Relaxed structures: amorphous SiO2/HfO2 with an oxide layer of 75% Ti and 25% Cs

Each slab has the added oxide between SiO2 below and HfO2 above. Learned potentials melted, quenched and relaxed it. DFT then relaxed only its middle, for up to 12 steps.

A slab (Cs2Hf24O109Si24Ti6), relaxed in r2SCAN:
165
Lattice="10.5 0 0 0 10.5 0 0 0 29" pbc="T T F"
O 3.696 0.195 5.07
O 1.957 2.213 5.108
O 0.95 10.071 5.157
O 6.264 9.827 5.27
O 7.103 7.134 5.443
Si 2.177 0.62 5.53
O 6.562 4.452 5.538
O 9.173 5.46 5.534
O 8.821 9.131 5.453
O 1.336 4.87 5.624
O 0.394 7.495 5.785
Si 5.102 0.3 5.926
O 3.919 3.954 5.882
Si 7.304 8.705 5.898
Si 10.387 9.056 5.941
O 5.554 1.892 6.046
Si 2.313 3.588 5.974
Si 7.601 5.665 5.98
Si 0.138 5.901 6.135
Si 5.445 3.518 6.34
O 2.238 0.575 7.138
O 4.855 10.169 7.411
O 2.057 3.175 7.521
O 6.982 8.707 7.512
O 10.259 9.547 7.484
O 7.612 5.646 7.603
O 0.058 5.784 7.749
O 5.776 3.847 7.93
Si 1.889 1.726 8.206
O 4.657 7.613 8.316
Si 5.565 8.991 8.276
O 0.335 1.472 8.602
O 2.047 6.967 8.629
Si 6.919 4.729 8.734
Si 10.296 10.442 8.812
Si 0.876 5.916 9.105
Si 3.518 6.912 9.26
O 2.95 1.559 9.398
O 3.762 5.31 9.357
O 8.881 0.302 9.601
O 7.997 3.898 9.606
O 1.272 4.535 9.849
O 5.985 9.273 9.812
O 6.142 5.506 9.913
O 0.827 9.79 9.901
O 10.457 6.671 10.166
O 8.48 8.225 10.336
O 4.846 3.143 10.472
Si 4.801 4.748 10.452
Si 3.638 2.076 10.762
O 3.382 7.408 10.83
Si 7.062 8.788 10.917
Si 8.556 0.719 11.159
Si 8.259 3.784 11.218
Si 9.647 7.504 11.215
O 8.015 2.192 11.508
O 9.758 4.192 11.532
Si 0.709 9.902 11.51
O 4.265 0.854 11.598
O 2.479 2.811 11.63
Ti 1.103 4.071 11.652
O 7.494 10.135 11.745
O 6.519 7.541 11.823
O 10.047 0.559 11.902
O 4.43 5.287 11.937
O 0.145 8.494 12.016
O 7.278 4.766 12.177
Si 3.266 6.432 12.156
O 1.853 5.612 12.312
O 8.944 6.673 12.395
O 1.864 10.462 12.462
Si 7.371 6.37 12.609
O 0.473 2.938 13.341
Ti 3.857 0.617 13.393
O 3.607 7.178 13.514
Ti 0.775 1.24 13.602
O 5.244 1.453 14.154
O 7.033 6.635 14.184
O 2.479 1.42 14.448
O 4.129 9.648 14.422
O 1.265 7.637 14.705
O 10.498 0.219 14.886
Cs 5.029 4.32 14.932
O 9.05 8.192 14.9
Ti 3.04 8.167 14.995
Cs 10.107 4.996 15.199
Si 7.511 7.854 15.243
O 6.665 9.218 15.305
Ti 0.187 8.86 15.487
Hf 5.733 0.413 15.815
O 2.063 9.555 15.992
Ti 2.315 0.871 16.367
O 7.008 1.863 16.361
O 3.778 7.185 16.359
O 4.021 1.096 16.663
O 7.362 7.102 16.675
O 1.145 2.312 16.796
O 10.477 8.186 17.21
O 6.097 0.114 18.043
Hf 7.51 1.649 18.222
O 1.784 0.376 18.254
O 9.189 0.433 18.255
O 9.104 3.067 18.286
O 5.535 5.437 18.258
O 2.05 5.572 18.251
Hf 3.847 6.736 18.256
Hf 0.267 1.785 18.45
O 9.176 5.964 18.489
Hf 7.158 6.799 18.571
Hf 0.55 7.035 18.662
O 5.327 7.942 18.949
O 2.467 8.056 18.93
O 6.896 3.027 19.537
O 3.77 3.23 19.624
O 7.687 8.455 19.574
O 0.563 3.228 19.835
Hf 9.186 4.445 19.785
Hf 5.766 9.724 19.757
Hf 2.043 9.77 19.843
Hf 5.439 4.254 19.906
Hf 2.207 4.382 19.908
Hf 9.152 9.757 19.91
O 0.22 8.492 19.988
O 7.415 0.445 20.337
O 7.357 5.555 20.304
O 3.825 5.761 20.337
O 3.92 10.469 20.269
O 0.348 0.535 20.366
O 0.378 5.688 20.366
O 2.125 4.501 21.992
O 5.627 4.5 21.988
O 9.122 4.499 21.991
O 2.117 9.75 21.992
O 9.121 9.749 21.993
O 5.622 9.75 21.992
O 2.126 1.777 22.192
O 5.628 1.779 22.189
O 9.125 1.778 22.19
O 2.125 7.029 22.186
O 5.623 7.028 22.183
O 9.125 7.027 22.186
Hf 0.374 0.666 22.478
Hf 3.877 0.667 22.476
Hf 7.375 0.665 22.478
Hf 0.375 5.917 22.473
Hf 3.874 5.916 22.472
Hf 7.374 5.916 22.471
Hf 2.126 3.252 23.578
Hf 5.628 3.255 23.576
Hf 9.125 3.252 23.578
Hf 2.123 8.503 23.576
Hf 5.623 8.5 23.575
Hf 9.123 8.502 23.576
O 0.376 4.547 23.947
O 3.877 4.548 23.945
O 7.375 4.551 23.949
O 3.872 9.798 23.948
O 0.374 2.106 24.006
O 3.878 2.108 24.003
O 7.376 2.109 24.003
O 0.374 7.357 23.998
O 3.874 7.356 23.999
O 7.372 7.357 23.995
O 0.372 9.797 23.95
O 7.373 9.799 23.953

A slab (Cs2Hf24O109Si24Ti6), relaxed in r2SCAN:
165
Lattice="10.5 0 0 0 10.5 0 0 0 29" pbc="T T F"
O 8.274 3.358 5.029
O 6.327 1.685 5.11
O 5.627 4.313 5.344
O 10.084 5.055 5.438
O 4.597 10.316 5.47
O 1.891 0.118 5.569
Si 6.782 3.162 5.601
O 0.167 2.249 5.743
Si 9.652 3.538 5.885
O 1.067 7.062 5.891
O 9.02 7.674 5.91
O 9.786 10.264 5.87
Si 5.993 0.391 6.038
O 7.184 9.766 5.972
O 3.271 8.268 6.11
O 3.303 5.57 6.185
Si 10.114 6.482 6.248
Si 3.222 9.884 6.19
Si 0.534 0.724 6.272
Si 8.67 9.215 6.401
Si 4.653 4.762 6.61
Si 2.508 6.942 6.602
O 6.888 3.154 7.229
O 4.352 3.371 7.446
O 9.363 3.619 7.468
O 5.704 0.952 7.562
O 5.41 5.811 7.576
O 3.261 10.345 7.742
O 9.987 6.098 7.84
O 0.81 0.624 7.902
Si 5.638 2.513 8.035
O 8.748 9.251 8.022
O 2.224 7.022 8.195
Si 9.175 4.836 8.507
O 6.569 7.898 8.52
Si 2.168 0.381 8.792
O 7.698 5.417 8.771
Si 6.348 6.304 8.776
Si 7.655 8.95 9.175
O 5.705 2.249 9.599
O 2.373 1.687 9.735
Si 2.18 6.843 9.773
O 7.128 10.383 9.789
O 9.967 4.451 9.877
O 2.136 9.732 9.976
O 2.1 5.223 10.077
O 5.603 6.026 10.167
O 4.645 10.214 10.225
Si 5.865 0.767 10.336
O 3.444 7.641 10.403
O 8.367 8.163 10.384
O 0.786 7.358 10.475
Si 0.805 4.54 10.783
Si 3.474 9.226 10.811
Si 2.267 1.943 11.372
O 1.119 3.123 11.478
O 3.68 2.617 11.729
Si 5.92 5.781 11.747
O 6.04 1.424 11.814
O 7.526 6.127 11.915
Si 8.07 7.646 11.894
O 5.771 4.192 12.004
Si 0.513 7.146 12.065
O 0.502 5.456 12.151
Cs 8.957 0.658 12.433
O 1.836 0.753 12.371
Si 5.16 2.734 12.36
O 3.712 9.316 12.428
O 9.555 7.668 12.577
O 7.059 8.663 12.604
O 5.136 6.795 12.716
O 1.611 7.827 12.962
Ti 5.405 8.57 13.531
O 9.458 3.14 13.594
Hf 2.03 9.685 13.802
O 5.104 2.627 13.938
Ti 0.152 4.23 13.88
O 5.944 10.369 14.28
O 9.763 5.684 14.512
O 0.291 9.113 14.711
O 1.547 3.464 14.901
O 5.822 7.965 15.103
Ti 9.954 7.38 15.173
O 3.327 9.23 15.166
O 8.47 10.411 15.248
Ti 5.479 1.384 15.265
O 1.433 0.835 15.38
Cs 6.842 5.12 15.497
Si 2.03 2.293 15.888
O 6.935 2.093 15.99
O 8.417 7.826 15.951
O 3.677 2.127 16.109
Hf 7.027 9.381 16.099
Hf 10.143 10.453 16.186
O 0.572 6.955 16.457
O 5.332 0.1 16.672
O 9.73 1.654 17.084
Hf 3.871 9.314 17.109
O 1.684 2.573 17.488
O 5.345 8.171 17.779
O 10.033 9.336 17.839
Hf 7.676 1.929 17.89
O 7.612 10.292 17.923
O 8.727 3.67 18.084
O 2.205 8.671 18.084
Hf 3.744 2.391 18.237
O 3.701 4.453 18.245
O 5.754 2.684 18.363
Hf 0.457 7.46 18.359
O 3.485 0.373 18.511
Ti 0.075 2.201 18.759
O 9.355 6.56 19.015
O 6.713 5.888 19.226
O 1.56 6.082 19.248
O 1.076 0.968 19.534
O 8.956 1.267 19.476
Hf 5.641 7.614 19.646
Hf 8.934 9.781 19.56
Hf 5.626 4.331 19.723
Hf 8.92 4.787 19.686
Ti 2.814 5.036 19.811
Hf 2.235 9.814 19.772
O 0.156 3.598 20.008
O 3.79 3.175 20.244
O 4.28 6.012 20.169
O 7.364 8.594 20.174
O 3.931 8.67 20.235
O 0.371 8.785 20.15
O 7.367 3.502 20.29
O 2.148 4.645 21.865
O 5.65 4.649 21.866
O 9.141 4.649 21.867
O 2.148 9.894 21.86
O 5.649 9.897 21.861
O 9.14 9.898 21.861
O 2.151 2.119 22.055
O 5.653 2.121 22.061
O 9.151 2.122 22.059
O 2.151 7.368 22.057
O 5.651 7.37 22.061
O 9.149 7.371 22.059
Hf 0.401 3.234 22.347
Hf 3.901 3.234 22.347
Hf 7.401 3.239 22.35
Hf 0.401 8.482 22.343
Hf 3.902 8.483 22.344
Hf 7.4 8.488 22.347
Hf 2.151 0.646 23.443
Hf 5.652 0.648 23.447
Hf 9.15 0.649 23.445
Hf 2.151 5.897 23.447
Hf 5.652 5.898 23.451
Hf 9.149 5.899 23.45
O 0.399 4.603 23.818
O 3.901 4.603 23.82
O 7.398 4.605 23.828
O 0.398 9.853 23.813
O 3.9 9.852 23.815
O 7.399 9.854 23.823
O 0.402 1.794 23.872
O 3.9 1.793 23.873
O 7.402 1.796 23.873
O 0.401 7.045 23.873
O 3.9 7.045 23.874
O 7.402 7.047 23.875

A slab (Cs2Hf24O109Si24Ti6), relaxed in r2SCAN:
165
Lattice="10.5 0 0 0 10.5 0 0 0 30" pbc="T T F"
O 10.432 10.447 5.395
O 2.629 0.649 5.496
O 0.204 5.222 5.493
O 7.85 9.579 5.518
O 2.8 4.302 5.613
O 0.784 2.546 5.673
O 5.471 4.987 5.725
O 8.093 5.905 5.684
O 9.876 7.841 5.846
O 6.049 7.687 5.877
O 5.212 10.276 5.892
Si 1.084 0.961 5.977
Si 1.238 4.073 6.074
Si 9.383 9.387 6.088
O 4.524 2.376 6.208
Si 6.55 6.152 6.191
Si 9.622 6.257 6.194
Si 4.257 4.004 6.308
Si 6.425 9.243 6.276
Si 4.026 0.804 6.364
O 1.032 0.646 7.564
O 1.184 4.244 7.686
O 9.28 9.691 7.693
O 6.723 6.075 7.785
O 9.85 6.064 7.812
O 3.598 0.367 7.898
O 4.113 4.438 7.865
O 6.734 9.429 7.878
Si 8.024 10.09 8.642
Si 2.177 0.593 8.687
O 7.815 1.216 8.732
O 7.873 3.913 8.723
Si 0.467 5.274 8.706
O 5.628 2.714 9.012
Si 7.172 5.335 9.09
O 2.143 2.098 9.265
Si 4.719 4.013 9.284
Si 7.22 2.566 9.386
O 1.408 6.347 9.508
O 10.398 4.307 9.882
O 5.765 5.07 9.889
O 2.127 10.097 9.978
O 7.983 6.309 10.061
O 8.04 9.571 10.158
O 3.622 3.793 10.446
Si 2.689 2.497 10.713
O 7.47 2.768 10.998
Si 1.651 6.715 11.1
O 3.504 1.281 11.376
Si 0.381 4.106 11.41
O 3.242 6.778 11.412
Si 2.903 10.257 11.448
Si 7.338 6.63 11.527
O 5.827 7.188 11.492
O 1.458 2.925 11.649
O 0.875 8.015 11.616
O 4.115 9.211 11.595
Si 8.082 9.409 11.777
O 1.068 5.454 11.965
Si 4.413 7.697 12.099
O 8.266 7.809 12.081
Si 8.011 3.666 12.255
O 9.617 3.726 12.292
O 7.428 5.197 12.297
O 9.473 10.059 12.304
O 6.811 10.032 12.557
O 1.932 10.13 12.743
Ti 0.321 9.107 13.023
Cs 4.631 4.279 13.15
O 7.599 3.053 13.643
O 4.473 7.467 13.691
O 10.222 7.911 14.227
Si 6.626 10.102 14.241
O 3.389 1.276 14.285
O 6.043 1.253 14.307
O 7.239 8.545 14.5
O 0.431 0.065 14.877
Ti 2.312 0.051 14.891
O 8.037 0.388 14.857
Si 7.596 2.029 14.917
O 2.704 8.755 15.116
Cs 0.139 4.75 15.159
O 5.256 9.713 15.236
Ti 8.713 7.999 15.326
Ti 4.336 8.056 15.487
O 9.172 2.281 15.595
O 4.003 3.377 15.735
Hf 4.721 1.521 15.896
O 8.239 6.45 16.015
O 6.711 2.677 16.127
Ti 9.669 0.605 16.203
O 2.669 6.073 16.181
O 5.262 6.44 16.182
O 2.974 0.473 16.649
Ti 4.098 4.925 16.602
O 8.99 9.315 16.608
O 0.447 0.684 17.644
Hf 6.915 6.28 17.628
O 3.435 8.217 17.658
O 6.087 8.392 17.745
O 8.295 0.991 17.799
O 5.654 4.522 17.793
O 5.411 1.394 17.864
Hf 2.187 6.562 18.113
Hf 7.206 2.843 18.173
O 3.146 4.683 18.176
O 8.231 4.673 18.237
O 0.892 8.205 18.236
Hf 2.127 9.849 18.192
Hf 7.665 9.604 18.317
O 8.326 7.618 18.429
O 0.484 5.883 19.148
Hf 4.823 8.198 19.343
O 3.763 10.058 19.418
Hf 10.167 1.161 19.513
O 6.014 6.418 19.522
Hf 4.612 4.595 19.649
Hf 9.854 7.736 19.611
O 8.693 2.605 19.683
O 3.419 6.633 19.721
O 9.139 9.717 19.713
Hf 4.725 1.355 19.769
O 6.059 3.01 19.799
Hf 9.603 4.471 19.856
O 6.369 10.005 19.902
O 0.68 2.883 19.973
O 1.25 10.233 19.969
O 3.542 2.862 20.092
O 8.849 6.265 20.639
O 5.274 8.204 21.417
O 0.021 1.029 21.639
O 5.279 4.938 21.572
O 0.144 8.083 21.589
O 5.416 1.208 21.72
O 0.197 4.688 21.651
O 2.682 4.712 21.722
O 2.604 8.174 21.663
O 2.621 1.056 21.808
Hf 1.781 2.919 21.949
O 7.876 4.412 22.012
Hf 1.575 6.374 21.968
Hf 1.493 9.87 22.032
Hf 6.608 9.869 21.955
Hf 6.817 6.239 22.139
O 7.852 8.264 22.183
O 7.927 0.78 22.608
Hf 6.729 2.717 23.098
Hf 4.091 8.147 23.077
Hf 9.455 4.598 23.196
Hf 4.211 4.848 23.231
Hf 9.513 7.939 23.233
Hf 4.143 0.961 23.329
Hf 9.688 1.26 23.328
O 3.368 2.924 23.4
O 0.452 2.923 23.475
O 0.261 6.35 23.537
O 5.44 6.676 23.513
O 5.386 9.683 23.525
O 2.948 6.465 23.566
O 2.837 9.807 23.638
O 8.321 6.29 23.656
O 10.36 9.835 23.681
O 8.539 2.87 24.037
O 5.899 4.203 24.017
O 5.669 1.651 24.337

A slab (Cs2Hf24O109Si24Ti6), relaxed in r2SCAN:
165
Lattice="10.5 0 0 0 10.5 0 0 0 29" pbc="T T F"
O 8.019 7.15 5.103
O 6.321 9.27 5.208
O 5.318 6.712 5.354
O 4.869 4.063 5.495
O 8.17 0.663 5.558
O 5.598 1.404 5.73
Si 6.573 7.713 5.681
O 0.346 6.641 5.75
O 3.066 2.214 5.908
Si 6.651 0.181 5.995
O 2.818 5.676 6.001
O 0.367 1.914 6.146
Si 4.449 5.534 6.095
Si 9.285 6.987 6.141
Si 4.62 2.615 6.228
O 8.524 3.012 6.327
Si 9.27 1.555 6.423
O 1.88 10.378 6.473
Si 1.857 1.486 6.705
Si 1.638 6.504 6.752
O 9.398 8.479 6.794
O 8.886 5.684 7.024
O 2.342 7.92 7.072
O 6.735 7.722 7.301
Si 8.494 4.187 7.44
O 6.513 10.289 7.593
O 9.37 0.597 7.746
O 4.791 5.529 7.691
Si 1.972 9.331 7.707
O 4.869 2.918 7.829
Si 9.541 9.507 8.05
O 7.057 4.287 8.14
O 1.124 5.967 8.218
O 2.27 1.735 8.293
Si 6.81 8.898 8.411
O 9.59 3.572 8.468
Si 5.484 4.293 8.485
O 0.569 9.319 8.543
O 3.149 9.835 8.699
O 8.32 9.033 9.05
O 1.584 3.864 9.533
O 5.602 8.737 9.454
Si 1.682 2.276 9.707
Si 1.533 5.448 9.682
Si 9.448 2.869 9.94
Si 4.162 9.356 9.904
O 0.141 1.766 9.976
O 5.189 4.282 10.019
O 2.965 5.835 10.287
O 8.026 2.231 10.351
O 0.433 6.027 10.738
O 3.374 8.229 10.734
O 2.463 1.883 11.049
O 4.432 10.439 11.036
O 9.541 3.935 11.141
Si 3.577 6.793 11.431
O 5.843 1.939 11.504
Si 5.354 4.668 11.566
O 5.126 6.304 11.657
Si 7.277 2.62 11.773
Si 0.009 4.96 11.912
O 6.856 4.217 11.991
Cs 0.999 9.849 12.162
Si 5.168 0.69 12.262
O 4.167 4.051 12.441
O 1.321 4.156 12.376
Ti 2.703 2.965 12.606
O 2.803 6.887 12.829
O 7.944 2.016 13.108
O 4.028 1.311 13.247
O 9.75 5.609 13.159
O 6.228 10.394 13.163
Cs 7.286 7.442 13.607
O 2.259 2.532 14.264
Ti 7.28 0.93 14.523
Si 2.691 6.992 14.465
O 2.296 8.55 14.767
Ti 10.401 5.208 14.894
O 1.525 5.99 14.931
Ti 3.89 1.974 15.068
O 8.154 9.82 15.088
O 4.434 3.69 15.236
O 4.018 6.504 15.221
O 5.764 1.368 15.52
O 10.373 3.555 15.624
O 0.006 0.423 15.72
O 8.187 1.853 15.875
O 9.483 6.237 15.941
Ti 5.092 5.182 16.084
O 2.934 0.857 16.226
O 6.377 6.528 16.201
Hf 1.661 9.709 16.284
Si 9.252 9.935 16.26
O 10.213 8.65 16.551
O 6.581 4.128 16.839
Hf 10.125 2.157 16.924
Hf 6.694 2.31 17.314
O 8.781 0.095 17.677
O 2.062 8.317 17.663
O 4.613 2.597 17.817
Hf 10.002 6.902 17.798
O 4.545 5.389 17.888
O 1.313 0.224 18.077
O 1.195 2.835 18.084
Hf 6.673 6.621 18.114
O 8.742 2.784 18.215
O 1.266 5.86 18.24
O 7.965 8.103 18.203
O 4.544 10.459 18.181
O 8.505 5.651 18.31
Hf 3.033 1.413 18.387
Hf 3.18 6.899 18.582
O 5.113 7.828 18.729
O 6.546 2.83 19.424
O 10.201 8.153 19.41
Hf 4.81 3.903 19.474
Hf 1.429 4.226 19.521
Hf 8.497 9.57 19.484
Hf 8.216 4.135 19.586
Hf 1.325 9.372 19.602
Ti 4.765 9.473 19.61
O 3.082 2.89 19.818
O 6.478 5.366 19.92
O 3.126 5.393 20.022
O 2.989 8.168 20.033
O 6.574 10.159 19.981
O 10.118 0.107 20.116
O 3.045 0.175 20.078
O 10.098 4.805 20.106
O 1.327 4.115 21.702
O 4.822 4.116 21.704
O 8.331 4.118 21.704
O 1.322 9.366 21.697
O 4.832 9.367 21.698
O 8.326 9.368 21.697
O 1.33 1.394 21.885
O 4.825 1.395 21.89
O 8.328 1.394 21.89
O 1.328 6.64 21.895
O 4.827 6.642 21.892
O 8.325 6.643 21.893
Hf 3.077 0.276 22.176
Hf 6.576 0.277 22.178
Hf 10.078 0.275 22.177
Hf 3.076 5.523 22.187
Hf 6.575 5.526 22.184
Hf 10.076 5.524 22.187
Hf 1.329 2.859 23.283
Hf 4.826 2.859 23.285
Hf 8.33 2.859 23.283
Hf 1.327 8.11 23.281
Hf 4.828 8.111 23.281
Hf 8.326 8.114 23.282
O 3.074 9.4 23.644
O 3.076 1.706 23.71
O 6.576 1.712 23.706
O 10.08 1.71 23.703
O 3.072 4.15 23.661
O 6.577 4.153 23.655
O 10.081 4.152 23.661
O 3.079 6.96 23.713
O 6.575 6.963 23.71
O 10.075 6.962 23.71
O 6.579 9.406 23.653
O 10.076 9.404 23.652

A slab (Cs2Hf24O109Si24Ti6), relaxed in r2SCAN:
165
Lattice="10.5 0 0 0 10.5 0 0 0 29" pbc="T T F"
O 5.676 0.878 5.007
O 5.989 3.707 5.139
O 4.788 8.552 5.223
O 7.83 5.786 5.414
O 5.156 6.067 5.769
Si 5.198 10.013 5.826
Si 5.959 2.256 5.889
Si 6.423 5.077 5.915
O -0.001 6.681 5.862
O 2.629 6.923 5.901
Si 4.192 7.309 6.129
O 2.158 2.069 6.283
O 1.403 4.589 6.278
Si 8.938 6.659 6.269
O 8.448 8.192 6.262
O 8.978 0.225 6.497
O 7.445 2.252 6.512
O 3.774 10.405 6.495
Si 1.363 6.176 6.601
O 10.113 2.678 6.805
O 6.44 9.789 6.847
O 4.737 2.256 6.989
Si 1.163 3.161 6.965
Si 3.377 1.341 7.079
Si 8.837 1.728 7.109
Si 8.029 9.513 7.055
O 6.666 4.734 7.509
O 4.245 7.67 7.726
O 8.926 6.031 7.78
O 1.363 6.406 8.229
O 6.693 7.176 8.35
O 1.645 3.34 8.52
Si 7.486 5.762 8.463
O 2.813 1.052 8.576
O 8.643 1.626 8.717
O 8.263 9.516 8.665
Si 5.213 7.354 8.967
Si 8.276 0.325 9.637
Si 2.151 2.147 9.568
O 4.612 6.055 9.696
Si 1.126 6.499 9.821
O 5.202 8.705 9.847
O 7.745 5.508 10.028
O 6.745 0.461 10.183
O 10.058 6.889 10.187
O 1.044 1.361 10.445
O 2.124 7.594 10.527
O 3.273 2.656 10.601
O 1.372 5.112 10.653
O 9.33 0.106 10.849
O 5.66 3.947 10.827
Si 5.739 9.855 10.822
Si 8.875 6.142 11.021
Si 5.015 5.428 11.122
O 4.458 0.09 11.489
Si 0.307 0.368 11.502
Si 4.375 3.261 11.584
O 9.465 4.887 11.843
O 5.757 6.587 11.886
O 6.643 9.119 11.946
O 1.038 9.466 11.88
O 3.829 4.767 12.077
O 8.248 7.142 12.14
Si 1.885 8.086 12.083
Ti 0.677 5.074 12.338
Si 6.762 7.635 12.552
O 4.91 2.29 12.745
O 1.092 6.832 12.8
O 0.132 1.09 12.929
Si 4.344 0.773 12.972
O 3.224 8.297 13.024
O 1.176 3.549 13.217
O 2.879 0.998 13.605
Si 0.259 2.38 13.914
O 5.182 10.309 13.979
O 9.236 2.828 14.095
O 6.307 7.759 14.089
O 6.482 5.065 14.436
Ti 4.252 8.758 14.514
O 9.629 5.306 14.565
Cs 8.214 10.446 14.677
Ti 8.041 4.06 14.937
Cs 2.963 5.043 15.058
O 1.01 1.962 15.337
Ti 2.702 1.031 15.481
O 3.136 9.712 15.523
Ti 6.454 6.459 15.618
O 4.069 2.101 15.947
Ti 9.503 6.485 15.88
O 4.623 7.432 15.861
O 7.54 2.599 15.956
O 0.53 7.404 16.038
O 7.954 7.626 16.014
O 7.925 5.184 16.399
O 2.337 1.12 17.59
O 6.035 6.353 17.604
O 9.6 1.272 17.756
O 2.462 3.711 17.819
O 9.703 3.78 17.808
O 2.575 6.428 17.751
O 9.558 6.479 17.85
Hf 4.117 2.53 17.928
Hf 7.966 2.628 17.862
O 5.942 3.443 17.934
O 2.557 8.905 17.897
O 6.056 8.921 17.862
O 9.495 8.975 17.898
Hf 4.259 7.631 18.003
Hf 0.862 7.671 18.046
Hf 0.76 2.409 18.144
Hf 7.803 7.724 18.167
O 7.488 0.967 18.989
O 4.4 0.924 19.098
Hf 6.038 4.998 19.292
Hf 2.549 5.112 19.337
Hf 2.504 10.303 19.287
Hf 9.515 10.376 19.276
Hf 9.561 5.096 19.367
Hf 5.999 10.195 19.393
O 4.363 6.223 19.496
O 0.801 1.01 19.607
O 0.814 6.24 19.569
O 7.732 6.241 19.551
O 7.841 3.725 19.726
O 0.785 3.7 19.804
O 4.207 3.707 19.778
O 4.259 8.947 19.792
O 0.772 9.013 19.754
O 7.788 9.014 19.827
O 2.529 4.872 21.451
O 6.026 4.875 21.451
O 9.52 4.876 21.452
O 2.528 10.122 21.452
O 6.027 10.125 21.452
O 9.52 10.127 21.453
O 2.532 2.346 21.643
O 6.032 2.348 21.649
O 9.532 2.35 21.649
O 2.533 7.596 21.644
O 6.033 7.599 21.649
O 9.531 7.601 21.649
Hf 0.782 3.462 21.935
Hf 4.282 3.463 21.936
Hf 7.781 3.466 21.938
Hf 0.783 8.712 21.936
Hf 4.283 8.713 21.937
Hf 7.781 8.716 21.94
Hf 2.532 0.877 23.035
Hf 6.032 0.878 23.038
Hf 9.531 0.88 23.038
Hf 2.533 6.126 23.034
Hf 6.032 6.126 23.037
Hf 9.531 6.129 23.037
O 0.779 4.833 23.403
O 4.282 4.832 23.407
O 7.777 4.836 23.41
O 0.779 10.083 23.405
O 4.283 10.083 23.408
O 7.777 10.086 23.413
O 0.785 2.024 23.462
O 4.28 2.025 23.462
O 7.783 2.028 23.464
O 0.784 7.274 23.461
O 4.282 7.274 23.463
O 7.783 7.277 23.465
